Relaxed structures: F-43m GaSb(111)A on Fm-3m Mg2Sn(111)

4 cells of GaSb(111)A on 3 of Mg2Sn(111), with [1-10] along [1-21]; the film is strained by −4.5% and −4.5% in the plane and +2.5% along its normal. The learned potential PET-MAD placed the film on the substrate, for up to three pairs of terminations. DFT then relaxed up to 6 Å on each side of the interface, with the rest of the substrate held and the rest of the film rigid, and the same atoms of each slab alone.

The interface (28 Ga, 36 Mg, 28 Sb and 18 Sn atoms), relaxed in r2SCAN+rVV10:
110
Lattice="0 8.2516 0 -7.1461 -4.1258 0 0 0 60.48" pbc="T T F"
Mg -4.762 -0.001 6.584
Mg -7.144 4.125 6.584
Mg -2.38 4.125 6.584
Sn -2.382 1.374 7.234
Sn -4.764 5.499 7.234
Sn 0 5.499 7.234
Mg -7.143 -1.377 8.323
Mg -4.761 2.749 8.323
Mg -2.379 6.875 8.323
Mg -7.143 1.374 10.207
Mg -2.379 1.374 10.207
Mg -4.761 5.5 10.207
Sn -2.382 -1.375 11.212
Sn -4.764 2.75 11.212
Sn 0 2.751 11.212
Mg -4.764 0 12.185
Mg 0 0 12.185
Mg -2.382 4.126 12.185
Mg -2.382 -1.375 14.13
Mg -4.764 2.75 14.13
Mg 0 2.751 14.13
Sn -4.764 0 15.102
Sn 0 0 15.102
Sn -2.382 4.126 15.102
Mg -4.764 -2.751 16.075
Mg -2.382 1.375 16.075
Mg 0 5.501 16.075
Mg -4.764 0 18.02
Mg 0 0 18.02
Mg -2.382 4.126 18.02
Sn -4.764 -2.751 18.992
Sn -2.382 1.375 18.992
Sn 0 5.501 18.992
Mg -2.382 -1.375 19.965
Mg -4.764 2.75 19.965
Mg 0 2.751 19.965
Mg -4.764 -2.751 21.91
Mg -2.382 1.375 21.91
Mg 0 5.501 21.91
Sn -2.382 -1.375 22.882
Sn -4.764 2.75 22.882
Sn 0 2.75 22.882
Mg -4.725 -0.016 23.843
Mg -0.002 0.03 23.841
Mg -2.403 4.098 23.844
Mg -7.123 -1.373 25.82
Mg -4.778 2.747 25.822
Mg -2.381 6.84 25.818
Sn -4.762 -0.009 26.772
Sn -7.137 4.106 26.764
Sn -2.372 4.108 26.77
Mg -2.367 1.357 27.485
Mg -4.739 5.489 27.738
Mg -0.037 5.485 28.182
Ga -7.049 -3.109 29.426
Ga -3.919 -0.514 29.441
Ga -3.307 3.629 29.469
Sb -6.388 -0.639 30.193
Sb -5.808 3.001 30.175
Sb -2.197 5.861 30.173
Sb -2.325 1.366 30.408
Ga -6.083 -0.787 32.815
Ga -5.807 3.327 32.804
Ga -2.431 5.658 32.807
Ga -2.343 1.359 33.078
Sb -4.794 5.472 33.826
Sb -4.783 1.216 33.862
Sb -1.276 3.553 33.86
Sb -1.047 7.547 33.867
Ga -4.759 1.366 36.484
Ga -1.186 3.429 36.484
Ga -4.759 5.492 36.484
Ga -1.186 7.555 36.484
Sb -7.142 -2.759 37.462
Sb -3.569 -0.697 37.462
Sb -7.142 1.366 37.462
Sb -3.569 3.429 37.462
Ga -7.141 -2.759 40.098
Ga -3.568 -0.697 40.098
Ga -7.141 1.367 40.098
Ga -3.568 3.429 40.098
Sb -5.951 -0.697 41.077
Sb -2.378 1.366 41.077
Sb -5.951 3.429 41.077
Sb -2.378 5.492 41.077
Ga -5.95 -0.697 43.713
Ga -2.377 1.366 43.713
Ga -5.95 3.429 43.713
Ga -2.377 5.492 43.713
Sb -4.76 1.366 44.691
Sb -1.187 3.429 44.691
Sb -4.76 5.492 44.691
Sb -1.187 7.555 44.691
Ga -4.759 1.366 47.327
Ga -1.186 3.429 47.327
Ga -4.759 5.492 47.327
Ga -1.186 7.555 47.327
Sb -3.568 -0.698 48.235
Sb -7.141 -2.764 48.341
Sb -7.142 1.368 48.341
Sb -3.57 3.428 48.34
Ga -3.567 -0.695 50.827
Ga -7.1 -2.83 51.046
Ga -3.645 3.426 51.048
Ga -7.102 1.435 51.05
Sb -5.915 -0.697 51.964
Sb -2.392 1.332 51.966
Sb -2.395 5.521 51.965
Sb -5.95 3.427 52.237
Ga -3.572 -0.712 53.902

The strained slab of F-43m GaSb(111)A alone (28 Ga and 28 Sb atoms), relaxed in r2SCAN+rVV10:
56
Lattice="0 8.2516 0 -7.1461 -4.1258 0 0 0 38.4" pbc="T T F"
Sb -6.238 2.897 7.346
Ga -6.862 -2.848 7.356
Ga -3.601 -0.791 7.353
Sb -6.103 -0.398 7.358
Ga -3.756 3.612 7.356
Sb -2.009 5.49 7.359
Sb -2.32 1.433 7.485
Ga -5.942 -0.725 10.026
Ga -5.972 3.357 10.01
Ga -2.376 5.468 10.027
Ga -2.363 1.357 10.151
Sb -4.774 5.434 11.015
Sb -4.768 1.324 11.072
Sb -1.165 3.432 11.075
Sb -1.188 7.509 11.072
Ga -4.754 1.34 13.689
Ga -1.181 3.403 13.689
Ga -4.754 5.466 13.689
Ga -1.181 7.529 13.689
Sb -7.136 -2.785 14.668
Sb -3.563 -0.723 14.668
Sb -7.136 1.34 14.668
Sb -3.563 3.403 14.668
Ga -7.136 -2.785 17.304
Ga -3.563 -0.723 17.304
Ga -7.136 1.34 17.304
Ga -3.563 3.403 17.304
Sb -5.945 -0.723 18.282
Sb -2.372 1.34 18.282
Sb -5.945 3.403 18.282
Sb -2.372 5.466 18.282
Ga -5.945 -0.723 20.919
Ga -2.372 1.34 20.919
Ga -5.945 3.403 20.919
Ga -2.372 5.466 20.919
Sb -4.754 1.34 21.897
Sb -1.181 3.403 21.897
Sb -4.754 5.466 21.897
Sb -1.181 7.529 21.897
Ga -4.754 1.34 24.533
Ga -1.181 3.403 24.533
Ga -4.754 5.466 24.533
Ga -1.181 7.529 24.533
Sb -3.562 -0.724 25.441
Sb -7.136 -2.79 25.547
Sb -7.136 1.342 25.547
Sb -3.565 3.402 25.546
Ga -3.561 -0.722 28.032
Ga -7.094 -2.856 28.251
Ga -7.096 1.408 28.256
Ga -3.639 3.4 28.253
Sb -5.91 -0.723 29.169
Sb -2.387 1.306 29.172
Sb -2.39 5.494 29.171
Sb -5.944 3.401 29.442
Ga -3.567 -0.739 31.108

The interface (28 Ga, 36 Mg, 28 Sb and 18 Sn atoms), relaxed in r2SCAN+rVV10:
110
Lattice="0 8.2516 0 -7.1461 -4.1258 0 0 0 60.48" pbc="T T F"
Mg -4.762 -0.001 6.523
Mg -7.144 4.125 6.523
Mg -2.38 4.125 6.523
Sn -2.382 1.374 7.174
Sn -4.764 5.499 7.174
Sn 0 5.499 7.174
Mg -7.143 -1.377 8.262
Mg -4.761 2.749 8.262
Mg -2.379 6.875 8.262
Mg -7.143 1.374 10.146
Mg -2.379 1.374 10.146
Mg -4.761 5.5 10.146
Sn -2.382 -1.375 11.152
Sn -4.764 2.75 11.152
Sn 0 2.751 11.152
Mg -4.764 0 12.124
Mg 0 0 12.124
Mg -2.382 4.126 12.124
Mg -2.382 -1.375 14.069
Mg -4.764 2.75 14.069
Mg 0 2.751 14.069
Sn -4.764 0 15.042
Sn 0 0 15.042
Sn -2.382 4.126 15.042
Mg -4.764 -2.751 16.014
Mg -2.382 1.375 16.014
Mg 0 5.501 16.014
Mg -4.764 0 17.959
Mg 0 0 17.959
Mg -2.382 4.126 17.959
Sn -4.764 -2.751 18.931
Sn -2.382 1.375 18.931
Sn 0 5.501 18.931
Mg -2.382 -1.375 19.904
Mg -4.764 2.75 19.904
Mg 0 2.751 19.904
Mg -4.764 -2.751 21.849
Mg -2.382 1.375 21.849
Mg 0 5.501 21.849
Sn -2.382 -1.375 22.821
Sn -4.764 2.75 22.821
Sn 0 2.75 22.821
Mg -4.751 -0.002 23.816
Mg -0.011 0.021 23.814
Mg -2.378 4.131 23.841
Mg -7.024 -1.402 25.717
Mg -4.918 2.639 25.689
Mg -2.324 6.713 25.917
Sn -7.118 -4.058 26.701
Sn -4.769 -0.002 26.698
Sn -2.489 3.649 26.732
Mg -2.431 0.966 28.077
Mg -5.165 -2.444 28.212
Mg -6.592 1.768 28.258
Sb -2.268 5.514 28.794
Ga -2.309 0.382 30.704
Ga -5.794 -1.73 30.779
Ga -5.849 2.357 30.758
Ga -2.255 4.523 31.246
Sb -4.664 0.301 31.965
Sb -1.04 2.331 31.954
Sb -4.747 4.392 31.993
Sb -1.055 6.661 32.068
Ga -4.678 0.343 34.586
Ga -1.101 2.407 34.582
Ga -4.687 4.463 34.604
Ga -1.105 6.545 34.645
Sb -7.066 -3.79 35.618
Sb -3.493 -1.727 35.618
Sb -7.066 0.336 35.618
Sb -3.493 2.399 35.618
Ga -7.066 -3.79 38.254
Ga -3.492 -1.727 38.254
Ga -7.066 0.336 38.254
Ga -3.492 2.399 38.254
Sb -5.875 -1.727 39.233
Sb -2.302 0.336 39.233
Sb -5.875 2.399 39.233
Sb -2.302 4.462 39.233
Ga -5.874 -1.727 41.869
Ga -2.301 0.336 41.869
Ga -5.874 2.399 41.869
Ga -2.301 4.462 41.869
Sb -4.684 0.336 42.847
Sb -1.111 2.399 42.847
Sb -4.684 4.462 42.847
Sb -1.111 6.525 42.847
Ga -4.683 0.336 45.484
Ga -1.11 2.399 45.484
Ga -4.683 4.462 45.484
Ga -1.11 6.525 45.484
Sb -7.066 -3.79 46.462
Sb -3.493 -1.727 46.462
Sb -7.066 0.336 46.462
Sb -3.493 2.399 46.462
Ga -7.071 -3.789 49.106
Ga -3.491 -1.73 49.106
Ga -7.065 0.334 49.085
Ga -3.493 2.392 49.106
Sb -5.874 -1.732 50.103
Sb -2.303 0.331 50.071
Sb -5.876 2.401 50.101
Sb -2.304 4.454 50.1
Ga -6.139 -1.276 52.701
Ga -2.308 0.334 52.69
Ga -6.137 1.948 52.699
Ga -1.777 4.449 52.7
Sb -4.591 0.336 54
Sb -1.161 2.303 53.999
Sb -1.168 6.603 53.99

The strained slab of F-43m GaSb(111)A alone (28 Ga and 28 Sb atoms), relaxed in r2SCAN+rVV10:
56
Lattice="0 8.2516 0 -7.1461 -4.1258 0 0 0 38.4" pbc="T T F"
Sb -1.107 6.561 6.676
Ga -2.108 0.048 8.576
Ga -6.249 2.434 8.577
Ga -2.1 4.842 8.584
Ga -5.861 -1.679 9.334
Sb -4.596 0.518 9.48
Sb -1.249 2.437 9.485
Sb -4.606 4.371 9.487
Sb -1.102 6.571 10.235
Ga -4.654 0.415 12.241
Ga -1.121 2.452 12.241
Ga -4.656 4.492 12.241
Ga -1.096 6.577 12.7
Sb -7.051 -3.737 13.338
Sb -3.478 -1.674 13.338
Sb -7.051 0.389 13.338
Sb -3.478 2.451 13.338
Ga -7.05 -3.737 15.974
Ga -3.477 -1.674 15.974
Ga -7.05 0.389 15.974
Ga -3.477 2.451 15.974
Sb -5.86 -1.674 16.952
Sb -2.286 0.389 16.952
Sb -5.86 2.451 16.952
Sb -2.286 4.514 16.952
Ga -5.859 -1.674 19.588
Ga -2.286 0.389 19.588
Ga -5.859 2.451 19.588
Ga -2.286 4.514 19.588
Sb -4.669 0.389 20.567
Sb -1.095 2.451 20.567
Sb -4.669 4.514 20.567
Sb -1.095 6.577 20.567
Ga -4.668 0.389 23.203
Ga -1.095 2.451 23.203
Ga -4.668 4.514 23.203
Ga -1.095 6.577 23.203
Sb -7.051 -3.737 24.182
Sb -3.478 -1.674 24.182
Sb -7.051 0.389 24.182
Sb -3.478 2.451 24.182
Ga -7.055 -3.737 26.825
Ga -3.476 -1.677 26.826
Ga -7.05 0.386 26.805
Ga -3.478 2.445 26.825
Sb -5.859 -1.68 27.822
Sb -2.288 0.384 27.79
Sb -5.861 2.453 27.821
Sb -2.288 4.507 27.82
Ga -6.124 -1.224 30.42
Ga -2.293 0.387 30.409
Ga -6.122 2.001 30.419
Ga -1.762 4.501 30.42
Sb -4.576 0.388 31.72
Sb -1.145 2.355 31.719
Sb -1.153 6.655 31.709
